Relaxed point defects in AgZn2BO4 (I-42m)

Each is one defect in a periodic cell, named by the atoms that it adds and removes. Nearby atoms may have rearranged, and its site needn't be the most stable one. Unless it was free, the lattice is the bulk crystal's, which may come from another functional.

O in place of one Ag atom (Ag7B8O33Zn16, charge -3), loosely relaxed in r2SCAN:
64
Lattice="-9.5119 0 0 0 -9.5119 0 -4.756 -4.756 7.3407" pbc="T T T"
B -2.485 -7.144 0.045
Ag -4.795 -0.055 0.001
O -8.998 -8.983 0.08
B -7.137 -2.475 0.061
O -6.273 -7.945 0.749
O -7.944 -6.26 0.745
O -3.316 -6.231 0.858
O -6.222 -3.307 0.873
O -1.573 -3.277 0.88
O -3.268 -1.583 0.885
O -1.739 -7.962 0.965
O -7.959 -1.736 0.986
Zn -7.528 -9.412 1.431
Zn -9.446 -7.451 1.477
Zn -2.384 -9.563 1.809
Zn -4.793 -7.159 1.806
Zn -7.153 -4.788 1.812
Zn -9.567 -2.385 1.815
Zn -2.359 -4.814 1.929
Zn -4.795 -2.366 1.955
O -5.627 -10.278 2.739
O -10.265 -5.659 2.716
O -10.355 -10.35 2.793
O -3.903 -8.614 2.787
O -5.625 -5.63 2.788
O -8.62 -3.91 2.788
O -3.931 -3.949 2.823
O -8.652 -8.635 2.881
Ag -7.065 -11.841 3.624
Ag -11.849 -7.064 3.636
Ag -7.128 -7.142 3.647
B -9.493 -4.774 3.644
Ag -11.905 -11.898 3.699
B -9.514 -9.505 3.687
B -4.756 -9.495 3.653
B -4.791 -4.797 3.694
O -8.675 -10.38 4.549
O -3.927 -10.328 4.502
O -10.349 -3.956 4.486
O -10.379 -8.663 4.556
O -5.602 -8.632 4.561
O -3.95 -5.655 4.563
O -8.633 -5.614 4.552
O -5.652 -3.953 4.555
Zn -9.58 -11.936 5.432
Zn -11.921 -9.567 5.447
Zn -7.095 -9.576 5.442
Zn -9.572 -7.09 5.467
Zn -4.781 -7.118 5.622
Zn -7.122 -4.789 5.604
Zn -4.795 -12.381 6.016
O -12.336 -12.333 5.998
Zn -12.357 -4.783 5.996
O -7.909 -7.914 6.336
O -8.062 -12.746 6.47
O -6.314 -11.125 6.485
O -12.738 -8.051 6.488
O -11.119 -6.3 6.504
O -10.787 -10.795 6.581
O -6.245 -6.244 6.59
B -11.737 -11.734 7.186
Ag -4.811 -9.559 7.303
Ag -9.304 -9.301 7.313
B -7.127 -7.131 7.329

O in place of one Ag atom (Ag7B8O33Zn16, charge -2, atomic moments summing to 0.9 μB), loosely relaxed in r2SCAN:
64
Lattice="-9.5119 0 0 0 -9.5119 0 -4.756 -4.756 7.3407" pbc="T T T"
B -2.463 -7.154 0.035
Ag -4.596 -4.601 0.01
B -7.149 -2.466 0.042
B -2.381 -2.383 0.014
Ag -4.771 -0.038 0.005
O -6.255 -7.935 0.78
O -7.944 -6.249 0.778
O -1.674 -8 0.907
O -3.294 -6.267 0.881
O -6.261 -3.303 0.881
O -1.579 -3.28 0.901
O -7.997 -1.691 0.923
O -3.274 -1.582 0.903
Zn -7.406 -9.445 1.504
Zn -9.468 -7.348 1.549
Zn -2.381 -9.556 1.806
Zn -9.559 -2.391 1.812
Zn -4.777 -7.162 1.853
Zn -7.165 -4.775 1.857
Zn -2.373 -4.814 1.923
Zn -4.816 -2.368 1.925
O -5.665 -10.277 2.733
O -10.282 -5.671 2.737
O -10.363 -10.365 2.79
O -3.901 -8.655 2.812
O -8.661 -8.648 2.828
O -5.63 -5.63 2.796
O -8.659 -3.905 2.825
O -3.935 -3.934 2.822
Ag -7.085 -11.851 3.627
Ag -11.862 -7.096 3.635
Ag -11.898 -11.894 3.708
B -9.516 -9.512 3.665
B -4.783 -9.514 3.664
Ag -7.148 -7.156 3.663
B -9.514 -4.791 3.671
B -4.791 -4.789 3.688
O -8.671 -10.375 4.534
O -3.976 -10.392 4.527
O -10.378 -8.671 4.538
O -3.941 -5.652 4.544
O -10.4 -3.987 4.534
O -5.657 -3.945 4.546
O -5.605 -8.639 4.568
O -8.646 -5.618 4.57
Zn -9.559 -11.931 5.431
Zn -11.933 -9.56 5.431
Zn -7.12 -9.549 5.468
Zn -9.552 -7.129 5.479
Zn -4.785 -7.099 5.622
Zn -7.109 -4.795 5.614
Zn -4.812 -12.18 5.816
Zn -12.139 -4.801 5.775
O -12.4 -12.395 6.1
O -7.93 -7.934 6.379
O -8.05 -12.74 6.457
O -6.323 -11.082 6.495
O -10.837 -10.836 6.541
O -12.735 -8.046 6.459
O -11.08 -6.319 6.504
O -6.245 -6.246 6.617
B -11.746 -11.741 7.249
O -13.637 -13.658 7.28
Ag -4.798 -9.524 7.318

O in place of one Zn atom (Ag8B8O33Zn15, charge -2), loosely relaxed in r2SCAN:
64
Lattice="-9.5119 0 0 0 -9.5119 0 -4.756 -4.756 7.3407" pbc="T T T"
B -6.993 -7.082 0.019
B -7.103 -2.361 0.022
Ag -9.348 -9.437 0.154
O -2.021 -8.292 0.332
Ag -9.679 -5.794 0.63
O -6.107 -8.028 0.78
O -3.298 -6.303 0.77
O -1.491 -3.243 0.782
O -6.204 -3.185 0.888
O -7.901 -1.524 0.935
O -3.162 -1.515 0.937
O -7.636 -6.247 0.984
O -1.114 -8.023 1.5
Zn -9.489 -2.434 1.728
Zn -7.061 -9.441 1.842
Zn -2.397 -4.727 1.757
Zn -4.731 -7.121 1.894
Zn -7.07 -4.659 1.871
Zn -4.722 -2.321 1.86
Zn -2.285 -9.602 2.068
O -5.553 -10.318 2.833
O -8.555 -8.766 2.838
O -3.841 -8.641 2.834
O -10.434 -5.428 2.81
O -3.903 -3.91 2.783
O -8.637 -3.847 2.819
O -10.248 -10.505 2.911
O -5.573 -5.601 2.878
Ag -7.317 -7.051 3.459
Ag -11.739 -7.063 3.573
Ag -2.477 -11.874 3.694
Ag -7.109 -11.834 3.681
B -9.405 -9.522 3.699
B -4.723 -9.447 3.711
B -4.717 -4.752 3.723
B -9.558 -4.679 3.663
O -5.564 -8.558 4.526
O -10.422 -3.846 4.541
O -8.581 -10.285 4.643
O -3.897 -10.297 4.609
O -10.347 -8.686 4.55
O -3.854 -5.592 4.581
O -8.707 -5.527 4.563
O -5.54 -3.872 4.598
Zn -9.666 -11.754 5.281
Zn -9.521 -7.107 5.42
Zn -7.066 -9.351 5.482
Zn -11.868 -4.735 5.549
Zn -7.124 -4.726 5.494
Zn -4.729 -11.832 5.576
Zn -11.911 -9.423 5.593
Zn -4.721 -7.115 5.58
O -8.169 -12.591 6.11
O -10.994 -10.967 6.423
O -6.392 -10.999 6.367
O -7.972 -7.865 6.434
O -12.667 -12.66 6.488
O -11.022 -6.273 6.468
O -6.237 -6.201 6.491
O -12.752 -7.968 6.571
B -7.373 -11.853 7.069
Ag -9.473 -9.435 7.298
B -7.085 -7.086 7.334
Ag -9.35 -4.771 7.268

O in place of one Zn atom (Ag8B8O33Zn15, charge -1, atomic moments summing to 0.9 μB), loosely relaxed in r2SCAN:
64
Lattice="-9.5119 0 0 0 -9.5119 0 -4.756 -4.756 7.3407" pbc="T T T"
Ag -9.449 -9.465 0.096
B -7.075 -7.08 0.06
Ag -9.561 -5.16 0.388
O -1.773 -8.158 0.681
O -6.174 -8.012 0.823
O -3.278 -6.296 0.787
O -1.478 -3.237 0.764
O -6.262 -3.209 0.89
O -3.204 -1.573 0.858
O -7.94 -1.523 0.871
O -7.776 -6.247 0.984
O -10.474 -7.525 1.659
Zn -2.42 -4.704 1.74
Zn -7.067 -9.503 1.827
Zn -9.481 -2.409 1.771
Zn -4.741 -2.385 1.839
Zn -4.761 -7.133 1.869
Zn -7.116 -4.69 1.887
Zn -2.404 -9.678 1.967
O -10.307 -10.409 2.771
O -5.498 -10.325 2.77
O -5.565 -5.604 2.849
O -10.452 -5.327 2.839
O -3.891 -3.904 2.797
O -8.492 -8.835 2.898
O -3.796 -8.611 2.853
O -8.637 -3.803 2.897
Ag -11.71 -6.991 3.434
Ag -7.359 -7.033 3.413
Ag -11.888 -11.889 3.705
Ag -7.05 -11.817 3.694
B -9.446 -9.552 3.675
B -4.703 -9.473 3.695
B -4.705 -4.771 3.704
B -9.567 -4.643 3.733
O -10.358 -8.687 4.51
O -5.575 -8.612 4.497
O -3.823 -5.643 4.538
O -8.672 -10.404 4.627
O -3.877 -10.336 4.572
O -8.725 -5.536 4.583
O -5.524 -3.914 4.601
O -10.394 -3.83 4.657
Zn -7.112 -9.441 5.386
Zn -9.515 -7.146 5.409
Zn -7.115 -4.771 5.426
Zn -9.569 -11.843 5.527
Zn -4.733 -7.156 5.526
Zn -4.719 -11.849 5.556
Zn -11.885 -9.46 5.552
Zn -11.899 -4.732 5.58
O -8.034 -12.742 6.338
O -6.345 -11.042 6.389
O -7.949 -7.943 6.387
O -11.053 -6.329 6.418
O -6.246 -6.228 6.447
O -12.726 -12.686 6.528
O -11.032 -10.997 6.464
O -12.778 -8.016 6.537
B -7.268 -11.855 7.172
Ag -9.502 -9.437 7.292
B -11.892 -7.15 7.329
B -7.094 -7.124 7.273
Ag -9.472 -4.821 7.299

O in place of one B atom (Ag8B7O33Zn16, charge +1, atomic moments summing to 1.8 μB), loosely relaxed in r2SCAN:
64
Lattice="-9.5119 0 0 0 -9.5119 0 -4.756 -4.756 7.3407" pbc="T T T"
Ag -4.731 -0.087 0.043
Ag -9.5 -9.533 0.105
B -7.153 -2.335 0.055
O -6.192 -7.917 0.748
O -7.922 -6.212 0.805
O -1.515 -3.261 0.821
O -1.505 -7.969 0.885
O -3.217 -6.279 0.869
O -6.27 -3.206 0.879
O -3.169 -1.549 0.918
O -7.966 -1.49 0.976
Zn -9.438 -2.552 1.716
Zn -2.391 -9.485 1.826
Zn -7.048 -9.423 1.765
Zn -9.453 -7.091 1.798
Zn -4.761 -7.112 1.812
Zn -7.096 -4.755 1.815
Zn -2.38 -4.74 1.823
Zn -4.741 -2.382 1.831
O -8.284 -8.298 2.699
O -10.325 -5.587 2.732
O -10.384 -10.651 2.833
O -5.588 -10.335 2.76
O -3.903 -8.648 2.78
O -5.589 -5.601 2.795
O -8.611 -3.932 2.82
O -3.904 -3.915 2.792
Ag -2.448 -6.998 3.543
B -4.762 -9.496 3.646
B -9.507 -4.772 3.65
Ag -7.028 -2.405 3.584
O -9.539 -9.851 3.673
B -4.758 -4.757 3.677
Ag -2.49 -11.937 3.807
Ag -7.076 -7.022 3.851
O -8.679 -10.639 4.519
O -5.622 -8.639 4.519
O -10.393 -3.956 4.516
O -3.943 -10.326 4.557
O -8.679 -5.611 4.56
O -3.924 -5.595 4.565
O -5.598 -3.915 4.56
O -10.714 -8.337 4.675
Zn -4.766 -11.893 5.512
Zn -7.139 -9.492 5.494
Zn -9.558 -7.096 5.55
Zn -4.746 -7.117 5.527
Zn -11.924 -4.753 5.531
Zn -7.131 -4.732 5.509
Zn -9.585 -12.068 5.625
Zn -11.99 -9.439 5.577
O -11.06 -11.011 6.347
O -6.35 -11.064 6.4
O -6.298 -6.283 6.443
O -7.995 -12.784 6.511
O -12.757 -12.723 6.467
O -8.004 -7.982 6.452
O -11.097 -6.228 6.522
O -12.828 -7.924 6.588
B -7.148 -11.9 7.337
B -11.873 -11.844 7.282
Ag -4.797 -9.606 7.3
Ag -9.541 -9.537 7.3
B -7.125 -7.144 7.331

O in place of one B atom (Ag8B7O33Zn16, charge -1), loosely relaxed in r2SCAN:
64
Lattice="-9.5119 0 0 0 -9.5119 0 -4.756 -4.756 7.3407" pbc="T T T"
Ag -9.48 -9.478 0.034
B -7.161 -7.161 0.018
Ag -0.077 -4.884 0.042
Ag -4.722 -4.72 0.031
Ag -4.885 -0.069 0.045
O -1.585 -3.312 0.747
O -3.313 -1.583 0.746
O -3.249 -6.249 0.849
O -6.251 -3.249 0.848
O -6.284 -7.999 0.873
O -1.512 -7.845 0.891
O -8.001 -6.283 0.869
O -7.851 -1.51 0.894
Zn -2.45 -9.481 1.654
Zn -9.484 -2.45 1.653
Zn -4.748 -7.151 1.809
Zn -7.151 -4.747 1.807
Zn -2.39 -4.742 1.855
Zn -4.746 -2.387 1.854
O -10.349 -10.353 2.023
Zn -7.262 -9.462 1.951
Zn -9.466 -7.262 1.952
O -5.486 -5.485 2.683
O -5.603 -10.357 2.798
O -3.878 -8.665 2.779
O -10.359 -5.602 2.799
O -8.667 -3.877 2.776
O -3.81 -3.809 2.877
O -8.34 -8.341 3.033
Ag -11.639 -11.635 3.428
Ag -6.888 -6.885 3.61
Ag -7.231 -11.79 3.662
B -4.724 -9.534 3.664
Ag -11.791 -7.232 3.665
B -9.538 -4.719 3.663
B -4.696 -4.693 3.655
O -9.876 -9.867 4.254
O -3.871 -10.434 4.49
O -3.887 -5.607 4.503
O -10.44 -3.869 4.488
O -5.61 -3.886 4.503
O -5.5 -8.684 4.575
O -8.689 -5.497 4.574
O -8.769 -10.465 4.999
O -10.468 -8.764 5.007
Zn -7.107 -9.416 5.376
Zn -9.422 -7.098 5.38
Zn -4.762 -11.902 5.483
Zn -4.74 -7.094 5.503
Zn -11.906 -4.756 5.486
Zn -7.099 -4.735 5.503
Zn -9.613 -12.112 5.728
Zn -12.117 -9.607 5.732
O -6.357 -11.042 6.348
O -7.977 -7.972 6.332
O -11.048 -6.35 6.353
O -6.288 -6.284 6.41
O -12.772 -12.766 6.473
O -7.974 -12.809 6.544
O -11.091 -11.086 6.497
O -12.815 -7.967 6.547
B -7.163 -7.161 7.242
B -7.135 -11.852 7.329
B -11.855 -7.131 7.333

O in place of one B atom (Ag8B7O33Zn16, charge -3), loosely relaxed in r2SCAN:
64
Lattice="-9.5119 0 0 0 -9.5119 0 -4.756 -4.756 7.3407" pbc="T T T"
Ag -4.785 -9.334 0.024
B -2.343 -2.356 0.019
B -7.153 -2.341 0.067
Ag -9.361 -9.425 0.168
O -7.935 -6.135 0.738
O -1.613 -7.949 0.83
O -3.273 -1.511 0.829
O -6.291 -7.911 0.897
O -3.291 -6.273 0.861
O -1.577 -3.255 0.91
O -6.271 -3.22 0.901
O -8 -1.592 1.005
Zn -9.541 -6.943 1.656
Zn -2.445 -9.454 1.773
Zn -7.083 -4.769 1.835
Zn -2.395 -4.821 1.815
Zn -9.519 -2.466 1.84
Zn -4.819 -2.276 1.796
Zn -4.798 -7.147 1.851
Zn -7.445 -9.75 2.406
O -8.732 -8.416 2.386
O -10.446 -10.407 2.503
O -4.073 -4.037 2.659
O -5.564 -10.266 2.795
O -10.389 -5.577 2.819
O -8.659 -3.938 2.785
O -3.855 -8.595 2.859
O -5.686 -5.704 2.917
Ag -7.313 -7.278 3.582
Ag -2.768 -2.711 3.575
B -4.754 -9.439 3.717
B -4.746 -4.888 3.684
B -9.5 -4.744 3.703
Ag -11.568 -7.383 3.765
Ag -6.847 -2.685 3.776
O -10.844 -10.782 3.879
O -8.135 -10.548 4.24
O -3.767 -5.696 4.427
O -3.982 -10.279 4.644
O -5.593 -8.545 4.552
O -8.598 -5.571 4.557
O -10.311 -3.935 4.595
O -5.449 -4.058 4.695
O -10.243 -8.542 5.107
Zn -9.483 -11.646 5.165
Zn -11.808 -9.559 5.402
Zn -7.176 -9.456 5.451
Zn -4.712 -7.064 5.519
Zn -11.874 -4.737 5.512
Zn -4.743 -11.84 5.572
Zn -9.485 -6.951 5.638
Zn -7.132 -4.761 5.616
O -12.705 -12.693 6.432
O -8.002 -12.671 6.391
O -10.951 -11.071 6.431
O -7.873 -7.897 6.423
O -6.277 -10.981 6.516
O -12.739 -7.905 6.5
O -11.074 -6.156 6.62
O -6.189 -6.213 6.584
Ag -9.469 -9.476 7.215
B -11.811 -11.85 7.317
B -7.184 -11.857 7.305
Ag -4.754 -9.412 7.256

O in place of one B atom (Ag8B7O33Zn16, charge -2, atomic moments summing to 0.9 μB), loosely relaxed in r2SCAN:
64
Lattice="-9.5119 0 0 0 -9.5119 0 -4.756 -4.756 7.3407" pbc="T T T"
Ag -4.822 -9.35 0.027
B -2.355 -2.36 0.016
Ag -9.368 -9.433 0.143
B -7.147 -2.345 0.063
O -7.949 -6.154 0.739
O -1.592 -7.952 0.825
O -3.281 -1.519 0.833
O -6.305 -7.907 0.911
O -3.286 -6.275 0.862
O -6.283 -3.235 0.895
O -1.585 -3.236 0.93
O -7.985 -1.563 0.987
Zn -2.49 -9.437 1.712
Zn -9.537 -6.976 1.687
Zn -4.786 -7.147 1.849
Zn -7.085 -4.78 1.838
Zn -2.409 -4.814 1.819
Zn -9.479 -2.491 1.786
Zn -4.819 -2.313 1.798
Zn -7.44 -9.742 2.397
O -10.445 -10.4 2.475
O -8.758 -8.423 2.526
O -4.006 -3.972 2.721
O -5.56 -10.278 2.771
O -10.401 -5.578 2.811
O -8.658 -3.944 2.767
O -3.851 -8.601 2.854
O -5.64 -5.666 2.891
Ag -7.256 -7.217 3.568
Ag -2.66 -2.605 3.641
B -4.747 -9.463 3.691
B -4.714 -4.86 3.696
B -9.519 -4.732 3.676
O -10.751 -10.602 3.837
Ag -11.578 -7.382 3.767
Ag -6.842 -2.699 3.765
O -8.135 -10.569 4.241
O -3.756 -5.69 4.439
O -10.354 -3.877 4.531
O -3.951 -10.336 4.593
O -5.575 -8.586 4.553
O -8.643 -5.547 4.566
O -5.446 -4.057 4.704
O -10.295 -8.599 5.139
Zn -9.443 -11.657 5.222
Zn -7.17 -9.463 5.434
Zn -11.91 -9.518 5.534
Zn -4.734 -7.064 5.491
Zn -11.86 -4.754 5.53
Zn -4.77 -11.852 5.589
Zn -9.469 -6.998 5.585
Zn -7.138 -4.769 5.599
O -12.708 -12.706 6.428
O -8.009 -12.69 6.409
O -10.974 -11.079 6.407
O -7.879 -7.918 6.422
O -6.29 -10.988 6.509
O -12.778 -7.906 6.522
O -11.056 -6.199 6.586
O -6.203 -6.223 6.573
Ag -9.464 -9.494 7.228
B -11.821 -11.861 7.313
B -7.183 -11.863 7.309
Ag -4.795 -9.435 7.278

Ag in place of one O atom (Ag9B8O31Zn16, charge +1), loosely relaxed in r2SCAN:
64
Lattice="-9.5119 0 0 0 -9.5119 0 -4.756 -4.756 7.3407" pbc="T T T"
B -2.354 -7.132 0.004
B -7.139 -2.349 0.006
B -2.348 -2.343 0.025
Ag -4.811 -4.804 0.055
O -6.119 -7.887 0.681
O -7.893 -6.119 0.687
O -3.211 -6.269 0.848
O -6.277 -3.207 0.85
O -1.482 -7.93 0.916
O -1.494 -3.164 0.921
O -7.935 -1.475 0.917
O -3.168 -1.491 0.923
Zn -6.757 -9.472 1.612
Zn -9.476 -6.767 1.621
Zn -2.397 -4.722 1.805
Zn -4.728 -2.395 1.806
Zn -2.384 -9.455 1.858
Zn -4.72 -7.088 1.858
Zn -7.098 -4.718 1.86
Zn -9.461 -2.38 1.858
Ag -8.916 -8.934 2.459
O -3.964 -3.96 2.722
O -5.527 -10.387 2.796
O -3.89 -8.619 2.83
O -5.66 -5.654 2.845
O -10.389 -5.523 2.795
O -8.624 -3.882 2.832
O -10.473 -10.463 3.079
Ag -7.259 -7.254 3.445
Ag -7.151 -11.76 3.658
B -4.736 -9.5 3.687
Ag -11.772 -7.141 3.657
B -4.784 -4.778 3.651
B -9.505 -4.731 3.688
Ag -2.53 -2.526 3.745
B -9.879 -9.869 4.226
O -5.619 -8.644 4.528
O -8.648 -5.613 4.529
O -3.899 -5.608 4.504
O -5.613 -3.891 4.501
O -3.914 -10.343 4.566
O -10.35 -3.91 4.567
O -8.757 -10.445 4.788
O -10.453 -8.744 4.784
Zn -4.78 -7.1 5.433
Zn -7.104 -4.771 5.432
Zn -4.77 -11.903 5.477
Zn -7.137 -9.45 5.519
Zn -9.454 -7.13 5.52
Zn -11.908 -4.768 5.477
Zn -9.503 -12.09 5.712
Zn -12.095 -9.493 5.709
O -11.054 -11.045 6.286
O -6.282 -11.039 6.439
O -11.046 -6.277 6.441
O -7.905 -12.805 6.512
O -12.747 -12.744 6.456
O -7.977 -7.973 6.543
O -12.812 -7.899 6.514
O -6.28 -6.273 6.451
B -11.846 -11.839 7.214
Ag -4.781 -4.774 7.243
Ag -4.878 -9.429 7.279
Ag -9.427 -4.876 7.276

Ag in place of one O atom (Ag9B8O31Zn16, charge +3), loosely relaxed in r2SCAN:
64
Lattice="-9.5119 0 0 0 -9.5119 0 -4.756 -4.756 7.3407" pbc="T T T"
B -2.375 -2.374 0.024
Ag -4.783 -4.782 0.056
O -6.3 -7.994 0.862
O -1.555 -8.019 0.871
O -7.999 -6.293 0.856
O -3.245 -6.316 0.852
O -6.315 -3.245 0.853
O -1.528 -3.203 0.92
O -8.02 -1.556 0.87
O -3.203 -1.527 0.918
Zn -6.615 -9.814 1.345
Zn -9.816 -6.613 1.344
Zn -2.47 -4.726 1.809
Zn -4.724 -2.47 1.809
Zn -2.406 -9.498 1.87
Zn -4.771 -7.132 1.855
Zn -7.132 -4.771 1.854
Zn -9.499 -2.407 1.869
Ag -8.585 -8.58 2.294
O -5.56 -10.459 2.798
O -10.239 -10.24 2.83
O -3.944 -8.678 2.778
O -10.459 -5.561 2.796
O -5.624 -5.623 2.794
O -8.678 -3.945 2.777
O -3.916 -3.917 2.809
B -4.766 -9.54 3.645
B -9.541 -4.766 3.644
Ag -7.171 -2.369 3.649
Ag -11.905 -11.905 3.7
Ag -2.368 -7.171 3.651
B -4.772 -4.772 3.66
Ag -7.117 -7.117 3.85
B -9.758 -9.758 4.063
O -5.679 -8.686 4.489
O -8.685 -5.679 4.488
O -3.916 -5.623 4.523
O -5.623 -3.918 4.522
O -3.919 -10.353 4.555
O -10.353 -3.92 4.553
O -8.693 -10.389 4.667
O -10.388 -8.693 4.667
Zn -4.775 -11.918 5.437
Zn -4.768 -7.117 5.442
Zn -11.917 -4.775 5.438
Zn -7.116 -4.77 5.443
Zn -9.552 -11.99 5.61
Zn -11.988 -9.555 5.615
Zn -7.121 -9.524 5.612
Zn -9.524 -7.12 5.613
O -12.759 -12.759 6.445
O -7.92 -12.711 6.377
O -12.708 -7.92 6.378
O -11.061 -11.065 6.452
O -7.989 -7.989 6.51
O -6.297 -6.298 6.453
O -6.206 -11.03 6.55
O -11.028 -6.205 6.551
Ag -4.752 -9.294 7.233
Ag -4.773 -4.773 7.227
Ag -9.299 -4.75 7.235
B -11.921 -11.918 7.307
B -7.152 -11.906 7.326
B -11.905 -7.152 7.326

Ag in place of one O atom (Ag9B8O31Zn16, charge +2, atomic moments summing to 0.8 μB), loosely relaxed in r2SCAN:
64
Lattice="-9.5119 0 0 0 -9.5119 0 -4.756 -4.756 7.3407" pbc="T T T"
Ag -4.786 -4.784 0.038
B -2.362 -2.362 0.008
O -6.207 -7.946 0.765
O -3.227 -6.295 0.836
O -7.947 -6.207 0.764
O -6.295 -3.226 0.837
O -1.531 -7.983 0.89
O -1.518 -3.191 0.904
O -7.984 -1.53 0.89
O -3.191 -1.517 0.903
Zn -9.67 -6.691 1.449
Zn -6.696 -9.668 1.454
Zn -4.737 -7.12 1.839
Zn -7.12 -4.737 1.838
Zn -2.422 -4.727 1.793
Zn -4.726 -2.422 1.794
Zn -2.399 -9.494 1.86
Zn -9.494 -2.399 1.858
Ag -8.717 -8.725 2.485
O -5.551 -10.426 2.791
O -3.921 -8.66 2.793
O -5.616 -5.615 2.772
O -10.426 -5.55 2.788
O -8.66 -3.921 2.792
O -3.926 -3.927 2.756
O -10.385 -10.385 2.957
Ag -7.163 -11.84 3.649
Ag -11.838 -7.161 3.649
B -4.768 -4.768 3.637
B -4.757 -9.522 3.661
Ag -7.125 -7.126 3.659
B -9.522 -4.757 3.66
Ag -2.46 -2.461 3.725
B -9.833 -9.833 4.134
O -5.644 -8.668 4.511
O -8.667 -5.645 4.51
O -3.912 -5.616 4.499
O -5.616 -3.912 4.499
O -3.927 -10.352 4.555
O -10.352 -3.929 4.555
O -8.736 -10.433 4.721
O -10.431 -8.735 4.719
Zn -4.779 -11.919 5.444
Zn -4.78 -7.104 5.437
Zn -11.919 -4.779 5.446
Zn -7.104 -4.78 5.437
Zn -9.536 -12.053 5.648
Zn -12.051 -9.535 5.649
Zn -7.125 -9.501 5.554
Zn -9.501 -7.122 5.555
O -12.751 -12.751 6.439
O -7.914 -12.761 6.43
O -11.054 -11.055 6.369
O -12.761 -7.914 6.432
O -6.243 -11.044 6.481
O -7.976 -7.976 6.491
O -6.28 -6.279 6.454
O -11.043 -6.242 6.483
Ag -4.813 -9.368 7.238
Ag -9.37 -4.811 7.24
B -11.883 -11.882 7.258
B -7.133 -11.898 7.321
B -11.898 -7.132 7.322
Ag -4.769 -4.768 7.294

Ag in place of one Zn atom (Ag9B8O32Zn15, charge -1), loosely relaxed in r2SCAN:
64
Lattice="-9.5119 0 0 0 -9.5119 0 -4.756 -4.756 7.3407" pbc="T T T"
Ag -0.05 -4.82 0.05
Ag -4.747 -4.735 -0.001
Ag -4.766 -0.02 0
Ag -9.465 -9.444 0.05
O -1.704 -8.165 0.734
O -7.81 -6.101 0.735
O -1.528 -3.226 0.841
O -7.984 -1.526 0.84
O -6.264 -7.946 0.857
O -3.25 -6.32 0.86
O -6.281 -3.201 0.866
O -3.232 -1.552 0.867
Zn -7.082 -9.521 1.792
Ag -9.512 -7.129 1.825
Zn -2.43 -4.742 1.788
Zn -9.513 -2.375 1.811
Zn -4.757 -2.377 1.831
Zn -2.388 -9.561 1.869
Zn -4.758 -7.133 1.85
Zn -7.125 -4.704 1.868
O -10.323 -10.379 2.802
O -5.58 -10.363 2.796
O -3.905 -8.659 2.82
O -5.606 -5.603 2.82
O -8.701 -3.885 2.802
O -3.93 -3.9 2.794
O -8.481 -8.833 2.921
O -10.545 -5.43 2.921
Ag -11.823 -7.179 3.61
Ag -7.202 -7.084 3.607
Ag -2.399 -11.877 3.664
B -9.438 -9.576 3.709
B -4.76 -9.506 3.692
B -4.754 -4.76 3.691
B -9.593 -4.688 3.71
Ag -7.114 -2.388 3.662
O -5.617 -8.657 4.549
O -3.896 -5.607 4.549
O -8.638 -10.434 4.605
O -3.916 -10.352 4.57
O -10.306 -8.705 4.564
O -8.719 -5.555 4.563
O -5.596 -3.911 4.57
O -10.386 -3.826 4.606
Zn -9.511 -11.887 5.5
Zn -4.756 -11.888 5.541
Zn -11.881 -9.504 5.509
Zn -7.132 -9.52 5.493
Zn -9.512 -7.131 5.455
Zn -4.757 -7.133 5.5
Zn -7.143 -4.76 5.51
Zn -11.893 -4.743 5.492
O -8.058 -12.762 6.396
O -12.693 -12.68 6.436
O -6.331 -11.095 6.434
O -10.965 -11.012 6.393
O -7.979 -7.971 6.433
O -11.047 -6.292 6.431
O -12.745 -7.991 6.455
O -6.28 -6.273 6.453
B -7.204 -11.963 7.293
B -11.823 -11.813 7.291
B -11.896 -7.136 7.311
B -7.131 -7.131 7.312

Zn in place of one O atom (Ag8B8O31Zn17, charge +2), loosely relaxed in r2SCAN:
64
Lattice="-9.5119 0 0 0 -9.5119 0 -4.756 -4.756 7.3407" pbc="T T T"
B -2.331 -7.148 0.013
B -7.16 -2.319 0.032
Ag -4.802 -4.785 0.083
B -2.365 -2.36 0.056
O -6.13 -7.882 0.712
O -7.893 -6.146 0.733
O -1.45 -7.972 0.935
O -3.187 -6.301 0.868
O -6.314 -3.172 0.888
O -1.512 -3.186 0.949
O -3.184 -1.51 0.957
O -7.987 -1.426 0.956
Zn -6.711 -9.489 1.619
Zn -9.488 -6.785 1.66
Zn -2.452 -9.443 1.843
Zn -2.412 -4.739 1.828
Zn -9.458 -2.459 1.841
Zn -4.73 -2.417 1.839
Zn -4.728 -7.061 1.874
Zn -7.07 -4.731 1.875
Zn -8.988 -9.073 2.1
O -5.53 -10.405 2.819
O -3.926 -8.617 2.814
O -10.399 -5.537 2.805
O -3.956 -3.966 2.761
O -8.621 -3.921 2.82
O -10.3 -10.281 2.948
O -5.684 -5.681 2.902
Ag -7.484 -7.492 3.353
Ag -7.153 -11.819 3.694
B -4.756 -9.486 3.687
Ag -11.836 -7.135 3.686
B -9.494 -4.759 3.681
B -4.789 -4.787 3.681
Ag -2.443 -2.438 3.73
B -9.805 -9.777 4.192
O -5.686 -8.632 4.493
O -8.638 -5.685 4.489
O -3.905 -5.605 4.549
O -5.608 -3.899 4.542
O -3.904 -10.297 4.58
O -10.31 -3.911 4.576
O -8.719 -10.389 4.752
O -10.416 -8.691 4.753
Zn -4.758 -11.87 5.445
Zn -4.827 -7.123 5.415
Zn -7.129 -4.821 5.403
Zn -11.882 -4.752 5.459
Zn -7.112 -9.47 5.596
Zn -9.48 -7.098 5.598
Zn -9.481 -12.036 5.693
Zn -12.052 -9.457 5.71
O -11.032 -11.012 6.318
O -12.723 -12.713 6.432
O -7.882 -12.801 6.492
O -6.247 -11.047 6.478
O -12.818 -7.867 6.52
O -6.299 -6.29 6.484
O -11.057 -6.233 6.5
O -7.993 -7.982 6.561
Ag -4.779 -4.744 7.05
B -11.838 -11.83 7.232
Ag -4.831 -9.426 7.301
Ag -9.393 -4.833 7.28
